Relaxed structures from a DFT study of HCOOH adsorbed on Rh(211)

They can include metastable forms and reference structures, such as a clean host or a free molecule. Learned potentials proposed many of the starting structures, and made any amorphous part.

A slab (CH2O2Rh72), relaxed in rev-vdW-DF2 with the first 36 atoms held:
77
Lattice="10.4379 0 0 -2.0876 10.227 0 0 0 25" pbc="T T F"
Rh 9.394 0.852 6
Rh 7.307 2.557 6
Rh 5.219 4.261 6
Rh 3.131 5.966 6
Rh 1.044 7.67 6
Rh -1.044 9.375 6
Rh 3.479 0 6.778
Rh 1.392 1.704 6.778
Rh -0.696 3.409 6.778
Rh 7.654 5.114 6.778
Rh 5.567 6.818 6.778
Rh 3.479 8.523 6.778
Rh 5.915 0.852 7.556
Rh 3.827 2.557 7.556
Rh 1.74 4.261 7.556
Rh -0.348 5.966 7.556
Rh 8.002 7.67 7.556
Rh 5.915 9.375 7.556
Rh 0 0 8.334
Rh 8.35 1.704 8.334
Rh 6.263 3.409 8.334
Rh 4.175 5.114 8.334
Rh 2.088 6.818 8.334
Rh 0 8.523 8.334
Rh 2.436 0.852 9.112
Rh 0.348 2.557 9.112
Rh 8.698 4.261 9.112
Rh 6.611 5.966 9.112
Rh 4.523 7.67 9.112
Rh 2.436 9.375 9.112
Rh 6.959 0 9.89
Rh 4.871 1.704 9.89
Rh 2.783 3.409 9.89
Rh 0.696 5.114 9.89
Rh -1.392 6.818 9.89
Rh 6.959 8.523 9.89
Rh 9.384 0.839 10.657
Rh 7.295 2.543 10.656
Rh 5.208 4.244 10.657
Rh 3.117 5.952 10.657
Rh 1.032 7.656 10.656
Rh -1.055 9.362 10.656
Rh 1.372 1.68 11.397
Rh 9.726 3.385 11.396
Rh 7.636 5.09 11.393
Rh 5.545 6.791 11.396
Rh 3.46 8.5 11.393
Rh 1.371 10.206 11.396
Rh 5.909 0.855 12.177
Rh 3.812 2.562 12.196
Rh 1.749 4.247 12.197
Rh -0.344 5.96 12.177
Rh 8 7.67 12.174
Rh 5.915 9.372 12.175
Rh 8.349 1.703 13.04
Rh 6.262 3.41 13.042
Rh 2.089 6.817 13.042
Rh -0.001 8.521 13.04
Rh 8.348 10.224 13.045
Rh 4.175 5.113 13.05
Rh 2.428 0.837 13.694
Rh 0.335 2.546 13.694
Rh 8.685 4.249 13.691
Rh 6.606 5.959 13.692
Rh 4.518 7.664 13.693
Rh 2.427 9.359 13.691
Rh 4.848 1.641 14.406
Rh 0.639 5.078 14.407
Rh 9.008 6.774 14.41
Rh 6.923 8.478 14.416
Rh 4.836 10.181 14.41
Rh 2.772 3.395 14.461
H 4.371 5.314 15.505
O 4.435 5.381 16.519
O 2.98 3.628 16.564
C 3.693 4.482 17.108
H 3.748 4.535 18.206

A slab (CH2O2Rh72), relaxed in rev-vdW-DF2 with the first 36 atoms held:
77
Lattice="10.4379 0 0 -2.0876 10.227 0 0 0 25" pbc="T T F"
Rh 9.394 0.852 6
Rh 7.307 2.557 6
Rh 5.219 4.261 6
Rh 3.131 5.966 6
Rh 1.044 7.67 6
Rh -1.044 9.375 6
Rh 3.479 0 6.778
Rh 1.392 1.704 6.778
Rh -0.696 3.409 6.778
Rh 7.654 5.114 6.778
Rh 5.567 6.818 6.778
Rh 3.479 8.523 6.778
Rh 5.915 0.852 7.556
Rh 3.827 2.557 7.556
Rh 1.74 4.261 7.556
Rh -0.348 5.966 7.556
Rh 8.002 7.67 7.556
Rh 5.915 9.375 7.556
Rh 0 0 8.334
Rh 8.35 1.704 8.334
Rh 6.263 3.409 8.334
Rh 4.175 5.114 8.334
Rh 2.088 6.818 8.334
Rh 0 8.523 8.334
Rh 2.436 0.852 9.112
Rh 0.348 2.557 9.112
Rh 8.698 4.261 9.112
Rh 6.611 5.966 9.112
Rh 4.523 7.67 9.112
Rh 2.436 9.375 9.112
Rh 6.959 0 9.89
Rh 4.871 1.704 9.89
Rh 2.783 3.409 9.89
Rh 0.696 5.114 9.89
Rh -1.392 6.818 9.89
Rh 6.959 8.523 9.89
Rh 9.383 0.839 10.656
Rh 7.295 2.544 10.656
Rh 5.209 4.248 10.657
Rh 3.12 5.952 10.656
Rh 1.033 7.653 10.657
Rh -1.059 9.361 10.657
Rh 1.372 1.682 11.393
Rh 9.722 3.388 11.396
Rh 7.635 5.089 11.397
Rh 5.551 6.794 11.396
Rh 3.461 8.499 11.393
Rh 1.37 10.2 11.396
Rh 5.913 0.852 12.175
Rh 3.827 2.554 12.174
Rh 1.733 4.264 12.177
Rh -0.362 5.971 12.196
Rh 8.011 7.656 12.197
Rh 5.919 9.369 12.177
Rh 0.001 0 13.042
Rh 8.349 1.703 13.04
Rh 6.261 3.406 13.045
Rh 4.174 5.112 13.04
Rh 2.087 6.819 13.042
Rh 0 8.522 13.05
Rh 2.43 0.846 13.693
Rh 0.339 2.541 13.691
Rh 8.69 4.247 13.694
Rh 6.598 5.955 13.694
Rh 4.51 7.659 13.691
Rh 2.431 9.368 13.692
Rh 4.835 1.66 14.416
Rh 2.748 3.363 14.409
Rh 0.673 5.049 14.406
Rh 6.901 8.487 14.407
Rh 4.833 10.183 14.41
Rh 9.035 6.805 14.462
H 0.196 8.731 15.504
O 0.259 8.799 16.518
O -1.192 7.042 16.564
C -0.481 7.898 17.107
H -0.428 7.953 18.205

A slab (CH2O2Rh72), relaxed in rev-vdW-DF2 with the first 36 atoms held:
77
Lattice="10.4379 0 0 -2.0876 10.227 0 0 0 25" pbc="T T F"
Rh 9.394 0.852 6
Rh 7.307 2.557 6
Rh 5.219 4.261 6
Rh 3.131 5.966 6
Rh 1.044 7.67 6
Rh -1.044 9.375 6
Rh 3.479 0 6.778
Rh 1.392 1.704 6.778
Rh -0.696 3.409 6.778
Rh 7.654 5.114 6.778
Rh 5.567 6.818 6.778
Rh 3.479 8.523 6.778
Rh 5.915 0.852 7.556
Rh 3.827 2.557 7.556
Rh 1.74 4.261 7.556
Rh -0.348 5.966 7.556
Rh 8.002 7.67 7.556
Rh 5.915 9.375 7.556
Rh 0 0 8.334
Rh 8.35 1.704 8.334
Rh 6.263 3.409 8.334
Rh 4.175 5.114 8.334
Rh 2.088 6.818 8.334
Rh 0 8.523 8.334
Rh 2.436 0.852 9.112
Rh 0.348 2.557 9.112
Rh 8.698 4.261 9.112
Rh 6.611 5.966 9.112
Rh 4.523 7.67 9.112
Rh 2.436 9.375 9.112
Rh 6.959 0 9.89
Rh 4.871 1.704 9.89
Rh 2.783 3.409 9.89
Rh 0.696 5.114 9.89
Rh -1.392 6.818 9.89
Rh 6.959 8.523 9.89
Rh 9.384 0.839 10.657
Rh 7.296 2.542 10.656
Rh 5.211 4.247 10.656
Rh 3.122 5.951 10.652
Rh 1.026 7.654 10.656
Rh -1.056 9.36 10.655
Rh 1.376 1.681 11.399
Rh 9.725 3.385 11.396
Rh 7.641 5.087 11.399
Rh 5.552 6.795 11.392
Rh 3.457 8.498 11.394
Rh 1.37 10.204 11.396
Rh 5.91 0.851 12.178
Rh 3.827 2.56 12.178
Rh 1.746 4.26 12.184
Rh -0.333 5.952 12.209
Rh 8.004 7.664 12.178
Rh 5.915 9.374 12.174
Rh 10.435 0 13.042
Rh 8.348 1.704 13.044
Rh 6.258 3.407 13.04
Rh 4.177 5.116 13.031
Rh 2.09 6.819 13.021
Rh -0.002 8.518 13.038
Rh 2.428 0.822 13.698
Rh 0.329 2.535 13.692
Rh 8.694 4.258 13.697
Rh 6.597 5.955 13.693
Rh 4.516 7.664 13.69
Rh 2.429 9.362 13.693
Rh 4.843 1.651 14.412
Rh 8.988 6.793 14.417
Rh 6.919 8.481 14.414
Rh 4.836 10.18 14.413
Rh 2.729 3.361 14.456
Rh 0.66 5.087 14.463
O 1.63 5.285 16.241
C 2.617 4.437 16.303
H 3.92 5.831 16.319
O 3.854 4.903 16.637
H 2.439 3.434 16.767

A slab (CH2O2Rh72), relaxed in rev-vdW-DF2 with the first 36 atoms held:
77
Lattice="10.4379 0 0 -2.0876 10.227 0 0 0 25" pbc="T T F"
Rh 9.394 0.852 6
Rh 7.307 2.557 6
Rh 5.219 4.261 6
Rh 3.131 5.966 6
Rh 1.044 7.67 6
Rh -1.044 9.375 6
Rh 3.479 0 6.778
Rh 1.392 1.704 6.778
Rh -0.696 3.409 6.778
Rh 7.654 5.114 6.778
Rh 5.567 6.818 6.778
Rh 3.479 8.523 6.778
Rh 5.915 0.852 7.556
Rh 3.827 2.557 7.556
Rh 1.74 4.261 7.556
Rh -0.348 5.966 7.556
Rh 8.002 7.67 7.556
Rh 5.915 9.375 7.556
Rh 0 0 8.334
Rh 8.35 1.704 8.334
Rh 6.263 3.409 8.334
Rh 4.175 5.114 8.334
Rh 2.088 6.818 8.334
Rh 0 8.523 8.334
Rh 2.436 0.852 9.112
Rh 0.348 2.557 9.112
Rh 8.698 4.261 9.112
Rh 6.611 5.966 9.112
Rh 4.523 7.67 9.112
Rh 2.436 9.375 9.112
Rh 6.959 0 9.89
Rh 4.871 1.704 9.89
Rh 2.783 3.409 9.89
Rh 0.696 5.114 9.89
Rh -1.392 6.818 9.89
Rh 6.959 8.523 9.89
Rh 9.384 0.836 10.656
Rh 7.296 2.542 10.655
Rh 5.206 4.246 10.653
Rh 3.122 5.947 10.655
Rh 1.034 7.659 10.652
Rh -1.06 9.361 10.654
Rh 1.372 1.685 11.394
Rh 9.723 3.386 11.399
Rh 7.637 5.088 11.397
Rh 5.553 6.794 11.392
Rh 3.464 8.5 11.391
Rh 1.371 10.205 11.397
Rh 5.917 0.851 12.175
Rh 3.82 2.558 12.179
Rh 1.716 4.276 12.221
Rh -0.348 5.974 12.175
Rh 8.022 7.651 12.211
Rh 5.919 9.368 12.177
Rh 8.35 1.699 13.043
Rh 6.258 3.403 13.036
Rh 4.176 5.111 13.041
Rh 2.094 6.819 13.012
Rh 0.005 8.523 13.044
Rh -2.085 10.222 13.039
Rh 2.43 0.839 13.696
Rh 0.342 2.522 13.696
Rh 8.674 4.235 13.683
Rh 6.586 5.948 13.689
Rh 4.515 7.661 13.689
Rh 2.439 9.369 13.687
Rh 4.837 1.662 14.414
Rh 2.763 3.349 14.419
Rh 8.982 6.81 14.448
Rh 6.917 8.48 14.414
Rh 4.84 10.178 14.415
Rh 0.708 5.067 14.465
H 0.837 7.959 15.606
O -0.393 5.894 16.136
O 1.335 7.444 16.3
C 0.863 6.192 16.36
H 1.418 5.575 17.078
